Relaxed structures from a DFT study of interstitial C near the interface of SiO2 on the polar faces of 4H-SiC

They can include metastable forms and reference structures, such as a clean host or a free molecule. Learned potentials proposed many of the starting structures, and made any amorphous part.

A periodic cell (C92H8O63Si120, charge -3, net moment 1 μB), relaxed in r2SCAN:
283
Lattice="11.0972 0 0 -0.4268 11.089 0 -0.8096 0.6209 25.9901" pbc="T T T"
C 4.053 4.648 0.494
C 4.941 1.645 0.627
C 3.161 7.641 0.624
C 7.962 1.065 0.739
C 0.966 5.314 0.731
C 6.154 6.873 0.694
C 8.268 9.049 0.683
C 10.849 0.124 0.752
C 1.888 2.396 0.752
C 10.007 3.071 0.777
C 7.026 3.907 0.78
C 9.175 6.083 0.813
C 0.176 8.302 0.804
C 5.306 9.826 0.771
C 2.316 10.579 0.757
Si 3.631 2.908 1.224
Si 2.754 5.864 1.177
Si 5.725 5.142 1.299
Si 7.846 7.341 1.347
Si 4.874 8.093 1.334
Si 1.888 8.833 1.341
Si 7.034 10.335 1.278
Si 1.449 0.68 1.381
Si 6.589 2.191 1.354
Si 0.6 3.583 1.387
Si 8.732 4.33 1.388
Si -0.233 6.598 1.441
Si 9.973 9.516 1.371
Si 4.037 11.058 1.352
Si 9.642 1.38 1.495
C 2.744 5.844 3.131
C 6.586 2.156 3.237
C 3.612 2.901 3.162
C 5.721 5.116 3.199
C 7.867 7.322 3.234
C 4.87 8.078 3.217
C 1.898 8.806 3.229
C 7.028 10.312 3.196
C 4.033 11.041 3.234
C 1.462 0.669 3.26
C 9.591 1.396 3.332
C 0.609 3.614 3.263
C 8.728 4.359 3.264
C -0.233 6.577 3.291
C 9.99 9.528 3.259
Si 5.303 3.387 3.842
Si 2.325 4.125 3.826
Si 4.44 6.343 3.822
Si 6.583 8.574 3.838
Si 6.169 0.431 3.864
Si 3.177 1.176 3.854
Si 0.2 1.898 3.911
Si 8.288 2.631 3.9
Si 10.438 4.845 3.899
Si 7.43 5.594 3.862
Si 1.486 7.068 3.856
Si 9.572 7.807 3.89
Si 3.6 9.31 3.864
Si 0.613 10.027 3.877
Si 8.715 10.761 3.9
C 5.301 3.369 5.749
C 2.327 4.109 5.743
C 4.445 6.327 5.735
C 6.584 8.55 5.745
C 6.161 0.412 5.761
C 3.174 1.158 5.757
C 0.189 1.887 5.796
C 8.287 2.626 5.785
C 10.428 4.838 5.783
C 7.433 5.585 5.758
C 1.476 7.06 5.754
C 9.572 7.798 5.776
C 3.597 9.291 5.759
C 0.61 10.017 5.771
C 8.716 10.751 5.787
Si 1.471 0.656 6.402
Si 9.57 1.394 6.409
Si 6.577 2.135 6.4
Si 3.601 2.877 6.39
Si 0.621 3.615 6.402
Si 8.715 4.352 6.403
Si 5.723 5.094 6.382
Si 2.748 5.831 6.387
Si -0.236 6.566 6.394
Si 7.859 7.312 6.387
Si 4.875 8.054 6.374
Si 1.895 8.786 6.391
Si 10.001 9.523 6.405
Si 7.006 10.27 6.401
Si 4.027 11.015 6.394
C 1.468 0.656 8.288
C 9.568 1.395 8.289
C 6.576 2.129 8.29
C 3.601 2.869 8.284
C 0.617 3.613 8.288
C 8.717 4.347 8.284
C 5.724 5.091 8.271
C 2.743 5.829 8.278
C -0.241 6.565 8.277
C 7.859 7.312 8.268
C 4.875 8.052 8.265
C 1.892 8.782 8.28
C 10.002 9.525 8.284
C 7.005 10.271 8.288
C 4.026 11.012 8.288
Si 7.863 0.908 8.939
Si 1.897 2.385 8.93
Si 10.005 3.115 8.932
Si 7.005 3.852 8.917
Si 4.016 4.593 8.921
Si 1.037 5.334 8.929
Si 9.14 6.076 8.909
Si 6.151 6.819 8.908
Si 3.177 7.552 8.918
Si 0.182 8.285 8.917
Si 8.287 9.037 8.914
Si 5.3 9.771 8.924
Si 2.32 10.509 8.915
Si -0.674 11.255 8.919
Si 4.877 1.643 8.955
C 7.869 0.908 10.841
C 1.898 2.384 10.822
C 10.005 3.111 10.819
C 7.001 3.842 10.79
C 4.01 4.589 10.803
C 1.033 5.328 10.827
C 9.132 6.069 10.781
C 6.145 6.819 10.789
C 3.178 7.552 10.817
C 0.177 8.272 10.802
C 8.285 9.038 10.79
C 5.3 9.769 10.819
C 2.318 10.502 10.796
C -0.675 11.255 10.8
C 4.878 1.636 10.877
Si 1.464 0.652 11.409
Si 8.696 4.348 11.44
Si 5.736 5.085 11.415
Si -0.275 6.537 11.447
Si 7.854 7.296 11.428
Si 1.884 8.779 11.423
Si 9.999 9.522 11.408
Si 7.01 10.265 11.449
Si 9.58 1.399 11.488
Si 6.605 2.142 11.511
Si 3.591 2.884 11.498
Si 0.606 3.6 11.478
Si 2.745 5.824 11.451
Si 4.887 8.046 11.468
Si 4.013 10.978 11.475
C 5.716 5.074 13.231
C 1.477 0.641 13.258
C 8.681 4.336 13.253
C 2.745 5.844 13.345
C -0.294 6.51 13.34
C 7.859 7.315 13.264
C 1.87 8.774 13.293
C 10.01 9.518 13.273
C 7.001 10.275 13.33
C 9.599 1.385 13.411
C 6.612 2.131 13.438
C 3.584 2.886 13.446
C 0.609 3.588 13.38
C 4.894 8.044 13.399
C 4.004 10.947 13.378
Si 3.165 1.116 13.941
Si 4.502 6.283 13.902
Si 1.404 7.057 13.902
Si 9.55 7.779 13.866
Si 0.607 10.014 13.885
Si 8.727 10.741 13.922
Si 6.136 0.395 13.98
Si 0.233 1.846 13.989
Si 5.341 3.407 13.957
Si 2.268 4.161 14.028
Si 10.314 4.757 14.005
Si 6.641 8.529 13.962
Si 3.544 9.197 14.03
Si 8.369 2.705 14.112
Si 7.417 5.577 14.12
H 1.275 7.137 15.35
O 4.668 6.177 15.539
O 9.498 7.943 15.5
O 0.687 10.164 15.535
O 3.005 0.958 15.573
O 0.51 1.611 15.629
O 5.449 3.599 15.589
O 6.94 8.598 15.602
O 8.723 10.511 15.556
O 5.533 11.408 15.589
O 2.059 4.44 15.652
O 3.323 8.929 15.656
C 9.908 4.155 15.759
C 9.01 3.143 15.905
Si 8.442 9.009 16.135
Si 1.579 0.496 16.206
Si 5.276 4.965 16.458
H -0.649 4.504 16.639
H 10.518 1.595 17.027
Si 6.109 0.697 17.146
Si 2.471 5.113 17.079
O 2.405 6.733 17.094
Si 3.072 8.211 17.104
O 7.255 1.763 17.311
O 3.963 4.614 17.405
O 6.315 5.314 17.646
O 4.745 1.383 17.732
O 8.689 8.995 17.708
Si 8.688 2.348 17.847
O 4.524 8.105 17.796
O 1.262 11.481 17.811
O 10.045 1.438 17.854
O 5.978 10.365 17.887
O 2.109 9.085 18.078
O 1.555 4.568 18.304
O 8.81 3.882 18.457
O 8.954 6.55 18.724
Si 5.525 9.023 18.655
Si 1.481 10.31 18.933
Si 8.355 8.027 18.952
Si 4.543 2.197 19.12
O 6.745 8.062 19.087
Si 5.895 5.011 19.216
O 2.994 2.609 19.337
O 5.497 3.453 19.358
O 8.255 1.642 19.538
Si 8.713 5.111 19.451
O 0.061 9.991 19.617
Si 1.886 3.726 19.655
H 4.841 5.885 19.726
O 4.774 9.491 19.998
O 7.231 5.217 20.113
O 0.521 3.041 20.187
O 2.478 10.672 20.183
O 4.971 1.137 20.26
O 8.999 8.649 20.285
O 9.809 4.945 20.633
Si 4.04 10.754 20.663
Si 10.054 9.764 20.78
O 2.414 4.703 20.875
Si 8.64 1.286 21.022
O 9.238 11.085 21.195
Si -0.55 3.646 21.261
O 9.487 2.531 21.696
O 1.035 6.753 21.757
O 7.328 0.985 22.029
O -0.277 9.087 22.059
Si 1.621 5.289 22.168
O 4.522 10.687 22.211
O 0.383 4.26 22.48
Si 0.164 7.701 22.742
Si 5.663 11.586 22.97
O 9.948 6.846 23.207
O 2.511 5.537 23.506
O 5.242 1.615 23.769
O 1.117 7.973 24.034
O 8.837 4.491 24.095
O 4.105 3.725 24.208
O 6.221 10.728 24.221
O 9.755 2.055 24.315
O 5.068 6.014 24.299
O 3.916 8.196 24.267
O 6.647 8.292 24.27
O 2.391 10.141 24.335
O 8.736 10.378 24.327
O 0.01 11.28 24.326
O 2.644 1.598 24.351
Si 9.586 5.91 24.47
Si 3.665 5.197 24.601
Si 4.103 2.22 24.724
Si 5.307 7.536 24.821
Si 2.424 8.585 24.769
Si 7.314 9.714 24.812
Si 1.507 11.347 24.907
Si 9.635 11.649 24.877
Si 8.79 3.149 25.042
O 7.431 2.182 25.323
O -0.099 5.701 25.284
O 8.536 6.791 25.351
H 0.993 3.029 25.647
H 6.248 4.511 25.676
H -0.655 8.871 25.7
H 4.472 10.462 25.667

A periodic cell (C92H8O63Si120, charge -2), relaxed in r2SCAN:
283
Lattice="11.0972 0 0 -0.4268 11.089 0 -0.8096 0.6209 25.9901" pbc="T T T"
C 4.047 4.631 0.501
C 4.916 1.631 0.643
C 3.156 7.622 0.618
C 7.946 1.038 0.729
C 0.958 5.298 0.721
C 6.143 6.86 0.693
C 8.261 9.022 0.699
C 2.302 10.557 0.749
C 10.834 0.108 0.755
C 1.871 2.381 0.75
C 9.999 3.048 0.776
C 7.019 3.887 0.769
C 9.169 6.062 0.805
C 0.167 8.285 0.793
C 5.287 9.813 0.778
Si 3.611 2.896 1.233
Si 2.739 5.85 1.169
Si 6.581 2.172 1.345
Si 5.724 5.127 1.292
Si 7.839 7.316 1.349
Si 4.862 8.082 1.33
Si 1.88 8.814 1.336
Si 7.017 10.318 1.269
Si 1.443 0.66 1.373
Si 0.59 3.576 1.38
Si 8.723 4.314 1.386
Si -0.24 6.581 1.429
Si 9.968 9.496 1.374
Si 4.018 11.039 1.359
Si 9.617 1.363 1.49
C 2.736 5.842 3.119
C 1.453 0.668 3.247
C 6.581 2.151 3.227
C 3.605 2.898 3.155
C 5.715 5.11 3.187
C 7.861 7.316 3.226
C 4.865 8.069 3.208
C 1.89 8.803 3.219
C 9.984 9.52 3.25
C 7.02 10.311 3.184
C 4.021 11.035 3.231
C 9.587 1.388 3.321
C 0.603 3.608 3.253
C 8.721 4.355 3.255
C -0.237 6.57 3.278
Si 5.296 3.386 3.842
Si 2.323 4.124 3.822
Si 4.435 6.339 3.824
Si 1.48 7.071 3.85
Si 6.579 8.569 3.837
Si 6.157 0.431 3.86
Si 3.17 1.177 3.851
Si 0.195 1.896 3.919
Si 8.284 2.633 3.893
Si 10.43 4.843 3.894
Si 7.425 5.593 3.857
Si 9.567 7.803 3.887
Si 3.592 9.305 3.86
Si 0.605 10.025 3.874
Si 8.713 10.753 3.898
C 6.157 0.424 5.745
C 3.171 1.173 5.742
C 5.3 3.383 5.734
C 2.324 4.125 5.726
C 7.43 5.596 5.742
C 4.442 6.341 5.721
C 1.474 7.074 5.738
C 6.58 8.566 5.729
C 3.594 9.304 5.745
C 0.186 1.9 5.786
C 8.284 2.636 5.767
C 10.426 4.851 5.766
C 9.57 7.809 5.761
C 0.609 10.031 5.757
C 8.712 10.762 5.772
Si 1.469 0.67 6.398
Si 9.567 1.405 6.402
Si 6.574 2.146 6.39
Si 3.598 2.893 6.382
Si 0.619 3.629 6.395
Si 8.713 4.364 6.391
Si 5.72 5.109 6.372
Si 2.746 5.846 6.38
Si -0.237 6.579 6.384
Si 7.855 7.326 6.375
Si 4.872 8.068 6.369
Si 1.893 8.8 6.386
Si 9.998 9.535 6.396
Si 7.002 10.283 6.395
Si 4.024 11.028 6.386
C 5.72 5.112 8.247
C 7.855 7.333 8.243
C 4.873 8.07 8.249
C 1.469 0.673 8.271
C 9.567 1.41 8.268
C 6.573 2.143 8.265
C 3.599 2.887 8.262
C 0.618 3.631 8.267
C 8.716 4.365 8.256
C 2.742 5.848 8.26
C -0.238 6.584 8.253
C 1.893 8.802 8.263
C 10.001 9.543 8.262
C 7.002 10.289 8.27
C 4.023 11.026 8.269
Si 7.862 0.926 8.925
Si 4.872 1.659 8.938
Si 1.896 2.403 8.92
Si 10.005 3.133 8.912
Si 6.999 3.872 8.89
Si 4.015 4.611 8.909
Si 1.037 5.352 8.917
Si 9.14 6.1 8.881
Si 6.15 6.838 8.894
Si 3.175 7.571 8.91
Si 0.183 8.307 8.902
Si 8.286 9.058 8.9
Si 5.298 9.791 8.917
Si 2.32 10.529 8.911
Si -0.673 11.273 8.906
C 6.994 3.869 10.744
C 9.135 6.105 10.735
C 7.869 0.932 10.813
C 4.873 1.656 10.845
C 1.898 2.406 10.802
C 10.01 3.133 10.784
C 4.009 4.611 10.783
C 1.035 5.352 10.804
C 6.145 6.844 10.768
C 3.179 7.575 10.801
C 0.182 8.303 10.776
C 8.287 9.066 10.768
C 5.3 9.793 10.808
C 2.32 10.53 10.789
C -0.669 11.278 10.775
Si 1.462 0.682 11.408
Si 8.698 4.382 11.376
Si 5.739 5.107 11.396
Si 2.746 5.846 11.439
Si -0.271 6.569 11.413
Si 7.857 7.321 11.404
Si 1.887 8.805 11.413
Si 10.002 9.552 11.39
Si 7.014 10.293 11.434
Si 9.584 1.424 11.462
Si 6.601 2.172 11.471
Si 3.592 2.904 11.482
Si 0.607 3.625 11.465
Si 4.889 8.069 11.457
Si 4.016 11.007 11.471
C 8.694 4.401 13.158
C 5.722 5.103 13.21
C 7.865 7.35 13.235
C 1.471 0.681 13.259
C 2.753 5.872 13.328
C -0.28 6.564 13.284
C 1.879 8.807 13.28
C 10.014 9.555 13.252
C 7.007 10.307 13.314
C 9.602 1.414 13.366
C 6.607 2.172 13.37
C 3.592 2.911 13.422
C 0.618 3.625 13.356
C 4.9 8.071 13.386
C 4.014 10.983 13.387
Si 9.56 7.811 13.829
Si 6.158 0.448 13.95
Si 3.16 1.152 13.94
Si 5.348 3.436 13.93
Si 10.327 4.83 13.945
Si 4.511 6.307 13.89
Si 1.408 7.086 13.881
Si 6.65 8.557 13.94
Si 0.612 10.046 13.872
Si 8.734 10.778 13.906
Si 0.211 1.898 14.004
Si 8.376 2.779 13.983
Si 2.277 4.184 14.006
Si 3.551 9.224 14.021
Si 7.442 5.598 14.085
H 1.269 7.153 15.329
O 4.69 6.196 15.528
O 9.516 7.963 15.461
O 0.697 10.177 15.524
O 8.732 10.53 15.547
O 6.058 0.441 15.575
O 2.984 1.001 15.576
O 0.455 1.609 15.649
O 5.46 3.613 15.57
O 2.145 4.425 15.633
O 6.952 8.618 15.582
C 9.179 3.308 15.651
C 10.084 4.295 15.687
O 3.339 8.947 15.652
Si 8.461 9.015 16.105
Si 1.554 0.519 16.194
Si 5.282 4.975 16.445
H 9.007 2.628 16.463
Si 6.162 0.7 17.146
Si 2.474 5.112 17.063
O 2.407 6.735 17.078
Si 3.07 8.212 17.089
H 10.468 1.761 17.386
O 3.981 4.64 17.414
O 7.371 1.708 17.45
O 6.33 5.308 17.643
O 4.812 1.396 17.741
O 8.72 8.948 17.682
O 4.515 8.111 17.805
O 6.004 10.347 17.847
O 1.238 11.49 17.808
O 9.976 1.413 18.143
O 2.101 9.088 18.065
O 1.591 4.566 18.316
Si 8.552 2.089 18.478
Si 5.55 9.011 18.634
O 8.683 3.695 18.651
O 8.949 6.467 18.727
Si 8.38 7.972 18.916
Si 1.494 10.318 18.918
Si 4.566 2.195 19.131
O 6.769 8.042 19.058
Si 5.87 5.028 19.203
O 3.01 2.577 19.334
O 5.515 3.455 19.373
Si 8.67 5.064 19.501
Si 1.912 3.708 19.644
H 4.807 5.894 19.704
O 0.083 10.023 19.651
O 8.076 1.376 19.86
O 4.846 9.51 19.997
O 7.188 5.242 20.139
O 0.532 3.034 20.181
O 9.042 8.606 20.245
O 2.519 10.668 20.157
O 5.005 1.144 20.283
O 9.769 4.885 20.683
Si 4.074 10.751 20.653
Si 10.094 9.692 20.796
O 2.45 4.645 20.896
Si 8.673 1.144 21.322
Si -0.524 3.612 21.275
O 9.271 10.973 21.353
O 9.54 2.462 21.722
O 1.053 6.691 21.753
O -0.233 9.013 22.059
Si 1.648 5.237 22.172
O 4.528 10.664 22.218
O 7.38 0.926 22.302
O 0.404 4.214 22.496
Si 0.188 7.631 22.743
Si 5.614 11.513 23.082
O 9.958 6.795 23.198
O 2.514 5.509 23.519
O 5.2 1.556 23.844
O 1.13 7.916 24.041
O 8.82 4.458 24.095
O 4.099 3.697 24.224
O 9.756 2.031 24.316
O 5.066 5.987 24.309
O 3.924 8.181 24.264
O 6.668 8.237 24.276
O 2.374 10.115 24.329
O 8.685 10.376 24.333
O 6.124 10.633 24.331
O -0.018 11.229 24.33
O 2.601 1.584 24.364
Si 9.582 5.874 24.463
Si 3.665 5.173 24.608
Si 4.057 2.201 24.753
Si 5.308 7.51 24.818
Si 2.428 8.558 24.761
Si 7.297 9.664 24.84
Si 1.482 11.316 24.9
Si 9.616 11.623 24.884
Si 8.785 3.12 25.041
O 7.432 2.138 25.319
O -0.104 5.66 25.279
O 8.539 6.761 25.345
H 0.98 3.017 25.645
H 6.241 4.496 25.665
H -0.664 8.859 25.688
H 4.446 10.444 25.676

A periodic cell (C92H8O63Si120, charge -2), relaxed in r2SCAN:
283
Lattice="11.0972 0 0 -0.4268 11.089 0 -0.8096 0.6209 25.9901" pbc="T T T"
C 4.067 4.65 0.487
C 4.955 1.648 0.624
C 3.177 7.637 0.613
C 7.979 1.058 0.725
C 1.9 2.395 0.749
C 0.981 5.318 0.72
C 6.167 6.874 0.683
C 8.281 9.048 0.671
C 2.334 10.576 0.749
C 10.866 0.125 0.75
C 10.027 3.068 0.778
C 7.047 3.904 0.767
C 9.192 6.085 0.809
C 0.194 8.302 0.794
C 5.323 9.828 0.762
Si 3.643 2.909 1.218
Si 2.765 5.865 1.165
Si 6.613 2.188 1.339
Si 5.748 5.141 1.28
Si 7.862 7.34 1.336
Si 4.889 8.096 1.318
Si 1.907 8.831 1.334
Si 7.049 10.335 1.262
Si 4.054 11.057 1.346
Si 1.473 0.673 1.371
Si 0.619 3.593 1.376
Si 8.751 4.332 1.385
Si -0.215 6.599 1.432
Si 9.991 9.514 1.359
Si 9.65 1.379 1.485
C 2.767 5.85 3.12
C 1.484 0.676 3.249
C 6.613 2.159 3.227
C 3.639 2.905 3.151
C 5.745 5.119 3.184
C 7.889 7.329 3.222
C 4.895 8.078 3.205
C 1.921 8.811 3.221
C 10.011 9.528 3.245
C 7.051 10.32 3.184
C 4.056 11.043 3.227
C 9.618 1.397 3.321
C 0.635 3.617 3.254
C 8.751 4.365 3.258
C -0.208 6.579 3.284
Si 3.203 1.183 3.848
Si 5.329 3.394 3.841
Si 2.357 4.13 3.819
Si 4.468 6.345 3.823
Si 6.609 8.577 3.837
Si 6.19 0.438 3.86
Si 0.226 1.903 3.918
Si 8.316 2.64 3.893
Si 10.46 4.85 3.895
Si 7.455 5.602 3.855
Si 1.511 7.077 3.85
Si 9.595 7.811 3.887
Si 3.626 9.313 3.857
Si 0.633 10.031 3.871
Si 8.743 10.761 3.896
C 3.205 1.172 5.747
C 5.336 3.383 5.74
C 2.359 4.123 5.73
C 7.463 5.597 5.748
C 4.478 6.34 5.727
C 1.509 7.07 5.743
C 6.614 8.565 5.737
C 3.632 9.303 5.748
C 6.194 0.424 5.753
C 0.218 1.899 5.789
C 8.318 2.636 5.772
C 10.459 4.85 5.771
C 9.601 7.808 5.767
C 0.639 10.028 5.76
C 8.744 10.763 5.775
Si 1.5 0.666 6.397
Si 9.599 1.403 6.404
Si 6.61 2.146 6.398
Si 3.635 2.892 6.386
Si 0.653 3.627 6.395
Si 8.747 4.362 6.396
Si 5.757 5.107 6.382
Si 2.784 5.842 6.385
Si -0.204 6.577 6.388
Si 7.888 7.324 6.384
Si 4.908 8.065 6.377
Si 1.929 8.796 6.383
Si 10.027 9.534 6.4
Si 7.038 10.28 6.405
Si 4.06 11.026 6.389
C 1.499 0.662 8.273
C 9.599 1.401 8.276
C 6.611 2.135 8.283
C 3.64 2.882 8.271
C 0.656 3.622 8.269
C 8.753 4.354 8.269
C 5.762 5.1 8.268
C 2.786 5.836 8.271
C -0.202 6.576 8.26
C 7.891 7.319 8.262
C 4.914 8.057 8.266
C 1.934 8.792 8.26
C 10.027 9.536 8.272
C 7.04 10.276 8.29
C 4.061 11.017 8.277
Si 7.898 0.915 8.942
Si 4.909 1.648 8.947
Si 1.936 2.391 8.917
Si 10.046 3.12 8.914
Si 7.041 3.859 8.916
Si 4.061 4.601 8.928
Si 1.078 5.343 8.919
Si 9.179 6.086 8.894
Si 6.189 6.823 8.919
Si 3.212 7.56 8.918
Si 0.221 8.307 8.896
Si 8.32 9.037 8.922
Si 5.333 9.777 8.929
Si 2.355 10.518 8.907
Si -0.644 11.264 8.915
C 7.901 0.91 10.843
C 1.94 2.389 10.789
C 10.057 3.107 10.786
C 7.049 3.847 10.786
C 4.066 4.595 10.822
C 1.084 5.34 10.803
C 9.178 6.077 10.755
C 6.188 6.817 10.811
C 3.217 7.56 10.816
C 0.221 8.306 10.756
C 8.318 9.028 10.811
C 5.334 9.77 10.826
C 2.354 10.514 10.781
C -0.648 11.267 10.794
C 4.91 1.637 10.859
Si 1.499 0.667 11.392
Si 8.783 4.343 11.401
Si 5.792 5.078 11.441
Si -0.22 6.567 11.403
Si 7.905 7.28 11.444
Si 1.917 8.794 11.411
Si 10.041 9.53 11.402
Si 9.612 1.415 11.489
Si 6.627 2.146 11.501
Si 3.622 2.88 11.489
Si 0.649 3.618 11.467
Si 2.787 5.832 11.456
Si 4.921 8.048 11.483
Si 7.042 10.267 11.461
Si 4.043 10.984 11.474
C 1.502 0.655 13.237
C 8.809 4.315 13.194
C -0.222 6.588 13.225
C 0.672 3.593 13.324
C 5.811 5.066 13.307
C 7.913 7.257 13.331
C 1.909 8.798 13.28
C 10.037 9.534 13.266
C 7.034 10.266 13.345
C 9.618 1.409 13.433
C 6.618 2.133 13.414
C 3.616 2.884 13.423
C 2.803 5.847 13.351
C 4.933 8.04 13.423
C 4.03 10.951 13.381
Si 3.181 1.123 13.938
Si 0.27 1.887 13.945
Si 4.551 6.28 13.948
Si 1.435 7.076 13.867
Si 9.635 7.786 13.869
Si 0.636 10.034 13.873
Si 8.762 10.752 13.931
Si 6.157 0.4 13.983
Si 5.341 3.387 13.993
Si 2.296 4.153 14.007
Si 7.593 5.451 13.974
Si 6.678 8.516 13.983
Si 3.566 9.201 14.037
Si 8.355 2.728 14.068
Si 10.472 4.869 14.104
H 1.248 7.138 15.308
O 9.548 7.958 15.506
O 0.672 10.211 15.519
O 5.954 0.373 15.591
O 2.983 0.98 15.567
O 0.5 1.684 15.595
O 5.274 3.59 15.631
O 2.098 4.398 15.63
O 4.741 6.16 15.587
O 6.982 8.564 15.619
O 8.743 10.512 15.562
C 7.961 4.725 15.737
O 3.312 8.914 15.658
C 8.314 3.414 15.875
Si 8.482 9.012 16.145
Si 1.541 0.548 16.197
Si 5.077 4.9 16.572
H 7.957 5.361 16.611
H 10.376 1.884 16.802
Si 2.303 5.104 17.075
O 2.306 6.727 17.068
Si 2.991 8.2 17.1
Si 5.988 0.714 17.166
O 7.11 1.772 17.445
O 3.779 4.608 17.5
O 9.907 1.691 17.622
O 4.619 1.41 17.733
O 6.114 5.302 17.746
O 8.675 9.014 17.725
Si 8.521 2.514 17.79
O 4.421 8.066 17.835
O 1.193 11.51 17.803
O 5.814 10.362 17.874
O 2.026 9.1 18.049
O 1.375 4.554 18.286
O 8.683 4.001 18.469
Si 5.415 9.018 18.664
O 8.86 6.607 18.812
Si 1.407 10.324 18.913
Si 8.282 8.095 18.989
Si 4.415 2.2 19.138
O 6.673 8.105 19.078
O 2.857 2.596 19.337
Si 5.76 5.017 19.331
O 5.352 3.459 19.445
O 8.302 1.721 19.545
Si 8.603 5.171 19.527
Si 1.755 3.725 19.638
O -0.019 10.01 19.593
H 4.72 5.895 19.862
O 4.687 9.474 20.024
O 0.4 3.059 20.216
O 7.118 5.241 20.188
O 2.394 10.658 20.183
O 4.87 1.128 20.256
O 8.893 8.743 20.324
O 9.705 4.98 20.698
Si 3.955 10.746 20.671
O 2.326 4.707 20.84
Si 10.005 9.814 20.79
Si 8.617 1.335 21.029
O 9.242 11.156 21.235
Si -0.637 3.684 21.307
O 9.404 2.581 21.779
O 1.022 6.781 21.751
O 7.284 0.982 22.001
O -0.304 9.111 22.048
Si 1.584 5.306 22.153
O 4.462 10.7 22.218
O 0.331 4.305 22.501
Si 0.152 7.732 22.729
Si 5.636 11.577 22.948
O 9.945 6.87 23.21
O 2.509 5.539 23.48
O 5.253 1.612 23.785
O 1.113 7.999 24.024
O 8.839 4.498 24.107
O 4.099 3.725 24.205
O 6.213 10.711 24.192
O 9.805 2.068 24.328
O 5.074 6.009 24.292
O 3.926 8.188 24.256
O 6.665 8.282 24.267
O 2.42 10.146 24.339
O 8.739 10.391 24.326
O 0.024 11.26 24.326
O 2.646 1.603 24.355
Si 9.599 5.918 24.46
Si 3.662 5.202 24.574
Si 4.108 2.223 24.716
Si 2.435 8.585 24.75
Si 5.318 7.532 24.804
Si 7.317 9.716 24.792
Si 1.521 11.344 24.897
Si 9.652 11.65 24.868
Si 8.818 3.149 25.035
O 7.467 2.162 25.317
O -0.084 5.704 25.276
O 8.551 6.793 25.352
H 1.005 3.026 25.644
H 6.269 4.511 25.662
H -0.634 8.87 25.689
H 4.49 10.463 25.658
